Relaxed crystal structures

BaC2S2O6F6 (C2/c), relaxed in r2SCAN+rVV10:
{"group": "C2/c", "cell": {"a": 21.574, "b": 4.755, "c": 9.532, "beta": 108.65}, "sites": [["Ba", "4e", 0, 0.0568, 0.25], ["C", "8f", 0.1706, 0.3321, 0.5618], ["S", "8f", 0.0896, 0.4883, 0.5377], ["O", "8f", 0.05, 0.2455, 0.5509], ["O", "8f", 0.0695, 0.4091, 0.885], ["O", "8f", 0.0992, 0.3003, 0.1509], ["F", "8f", 0.1622, 0.1147, 0.4681], ["F", "8f", 0.1976, 0.2405, 0.6994], ["F", "8f", 0.2098, 0.4807, 0.0301]]}

Si2C2O3F6 (P321), relaxed in r2SCAN+rVV10:
{"group": "P321", "cell": {"a": 4.982, "c": 8.624}, "sites": [["Si", "2d", "1/3", "2/3", 0.0597], ["C", "2d", "1/3", "2/3", 0.2803], ["O", "3e", 0.397, 0, 0], ["F", "6g", 0.5925, 0.9116, 0.3375]]}

H6Si2C2O3 (P321), relaxed in r2SCAN+rVV10:
{"group": "P321", "cell": {"a": 4.959, "c": 7.721}, "sites": [["Si", "2d", "1/3", "2/3", 0.0736], ["C", "2d", "1/3", "2/3", 0.3122], ["O", "3e", 0.3971, 0, 0], ["H", "6g", 0.5603, 0.8415, 0.3625]]}

H6Si2C2O3 (C2), relaxed in r2SCAN+rVV10:
{"group": "C2", "cell": {"a": 15.827, "b": 5.037, "c": 8.357, "beta": 121}, "sites": [["H", "4c", 0.1297, 0, 0.2316], ["H", "4c", 0.1644, 0.8154, 0.437], ["H", "4c", 0.1759, 0.1655, 0.4478], ["H", "4c", 0.2174, 0.26, 0.1648], ["H", "4c", 0.2268, 0.5984, 0.2261], ["H", "4c", 0.2466, 0.995, 0.9445], ["Si", "4c", 0.0034, 0.024, 0.3161], ["Si", "4c", 0.0756, 0.5189, 0.9254], ["C", "4c", 0.1304, 1, 0.3629], ["C", "4c", 0.2046, 0.4617, 0.1097], ["O", "2a", 0, 0.4722, 0], ["O", "2b", 0, 0.9451, 0.5], ["O", "4c", 0.042, 0.3208, 0.7487], ["O", "4c", 0.0669, 0.8227, 0.8535]]}

H6SiC2P2O6 (R-3), relaxed in r2SCAN+rVV10:
{"group": "R-3", "cell": {"a": 4.697, "c": 27.992}, "sites": [["Si", "3a", 0, 0, 0], ["P", "6c", 0, 0, 0.2809], ["C", "6c", 0, 0, 0.2171], ["O", "18f", 0.9425, 0.6714, 0.0371], ["H", "18f", 0.4723, 0.0959, 0.1291]]}

H6SiC2P2O6 (P63), relaxed in r2SCAN+rVV10:
{"group": "P6_3", "cell": {"a": 4.696, "c": 19.008}, "sites": [["Si", "2b", "1/3", "2/3", 0.25], ["P", "2a", 0, 0, 0.3272], ["P", "2b", "1/3", "2/3", 0.6728], ["C", "2a", 0, 0, 0.4211], ["C", "2b", "1/3", "2/3", 0.5789], ["O", "6c", 0.2758, 0.3381, 0.3047], ["O", "6c", 0.3909, 0.9953, 0.1954], ["H", "6c", 0.8117, 0.7593, 0.4401], ["H", "6c", 0.8594, 0.5717, 0.0599]]}

GeH6C2P2O6 (P63), relaxed in r2SCAN+rVV10:
{"group": "P6_3", "cell": {"a": 4.77, "c": 19.248}, "sites": [["Ge", "2b", "1/3", "2/3", 0.2499], ["P", "2a", 0, 0, 0.3296], ["P", "2b", "1/3", "2/3", 0.6703], ["C", "2a", 0, 0, 0.4224], ["C", "2b", "1/3", "2/3", 0.5775], ["O", "6c", 0.2817, 0.3286, 0.3074], ["O", "6c", 0.3849, 0.0048, 0.1925], ["H", "6c", 0.8107, 0.7648, 0.4411], ["H", "6c", 0.8606, 0.5659, 0.0588]]}

SnH6C2P2O6 (P63), relaxed in r2SCAN+rVV10:
{"group": "P6_3", "cell": {"a": 4.962, "c": 19.605}, "sites": [["Sn", "2b", "1/3", "2/3", 0.25], ["P", "2a", 0, 0, 0.3341], ["P", "2b", "1/3", "2/3", 0.6659], ["C", "2a", 0, 0, 0.4253], ["C", "2b", "1/3", "2/3", 0.5748], ["O", "6c", 0.275, 0.312, 0.3117], ["O", "6c", 0.3915, 0.0214, 0.1884], ["H", "6c", 0.8174, 0.7745, 0.4436], ["H", "6c", 0.8554, 0.5553, 0.0564]]}

SnH6C2P2O6 (P63), relaxed in optB86b-vdW:
{"group": "P6_3", "cell": {"a": 4.973, "c": 19.658}, "sites": [["Sn", "2b", "1/3", "2/3", 0.2499], ["P", "2a", 0, 0, 0.3346], ["P", "2b", "1/3", "2/3", 0.6653], ["C", "2a", 0, 0, 0.4261], ["C", "2b", "1/3", "2/3", 0.5738], ["O", "6c", 0.2801, 0.3123, 0.3123], ["O", "6c", 0.3863, 0.0213, 0.1876], ["H", "6c", 0.8171, 0.772, 0.4445], ["H", "6c", 0.8607, 0.5547, 0.0554]]}

TiH6C2P2O6 (P63), relaxed in r2SCAN+rVV10:
{"group": "P6_3", "cell": {"a": 4.993, "c": 19.26}, "sites": [["Ti", "2b", "1/3", "2/3", 0.2499], ["P", "2a", 0, 0, 0.3317], ["P", "2b", "1/3", "2/3", 0.6682], ["C", "2a", 0, 0, 0.4246], ["C", "2b", "1/3", "2/3", 0.5754], ["O", "6c", 0.2554, 0.3194, 0.3086], ["O", "6c", 0.4111, 0.014, 0.1914], ["H", "6c", 0.8271, 0.7718, 0.4432], ["H", "6c", 0.8467, 0.5581, 0.0566]]}

C2H6BPO3 (P3), relaxed in r2SCAN+rVV10:
{"group": "P3", "cell": {"a": 4.513, "c": 7.386}, "sites": [["P", "1b", "1/3", "2/3", 0.0605], ["B", "1c", "2/3", "1/3", 0.9201], ["C", "1b", "1/3", "2/3", 0.3015], ["C", "1c", "2/3", "1/3", 0.7048], ["O", "3d", 0.9898, 0.3724, -0.0032], ["H", "3d", 0.5749, 0.8763, 0.3517], ["H", "3d", 0.8672, 0.5795, 0.6523]]}

PbH6C2P2O6 (P63), relaxed in r2SCAN+rVV10:
{"group": "P6_3", "cell": {"a": 4.995, "c": 19.92}, "sites": [["Pb", "2b", "1/3", "2/3", 0.25], ["P", "2a", 0, 0, 0.3366], ["P", "2b", "1/3", "2/3", 0.6634], ["C", "2a", 0, 0, 0.4265], ["C", "2b", "1/3", "2/3", 0.5735], ["O", "6c", 0.2856, 0.3025, 0.3146], ["O", "6c", 0.3809, 0.031, 0.1854], ["H", "6c", 0.8118, 0.7796, 0.4445], ["H", "6c", 0.8609, 0.5496, 0.0555]]}

SnH6C2P2O6 (R-3), relaxed in r2SCAN+rVV10:
{"group": "R-3", "cell": {"a": 4.965, "c": 28.687}, "sites": [["Sn", "3a", 0, 0, 0], ["P", "6c", 0, 0, 0.2759], ["C", "6c", 0, 0, 0.2136], ["O", "18f", 0.9416, 0.6453, 0.0421], ["H", "18f", 0.4792, 0.1108, 0.1323]]}

SnH6C2P2O6 (P31c), relaxed in r2SCAN+rVV10:
{"group": "P31c", "cell": {"a": 4.962, "c": 19.308}, "sites": [["Sn", "2b", "1/3", "2/3", 0.2499], ["P", "2a", 0, 0, 0.3353], ["P", "2b", "1/3", "2/3", 0.6646], ["C", "2a", 0, 0, 0.4279], ["C", "2b", "1/3", "2/3", 0.572], ["O", "6c", 0.2751, 0.312, 0.3126], ["O", "6c", 0.3913, 0.0215, 0.1874], ["H", "6c", 0.814, 0.7763, 0.4466], ["H", "6c", 0.8611, 0.5515, 0.0533]]}
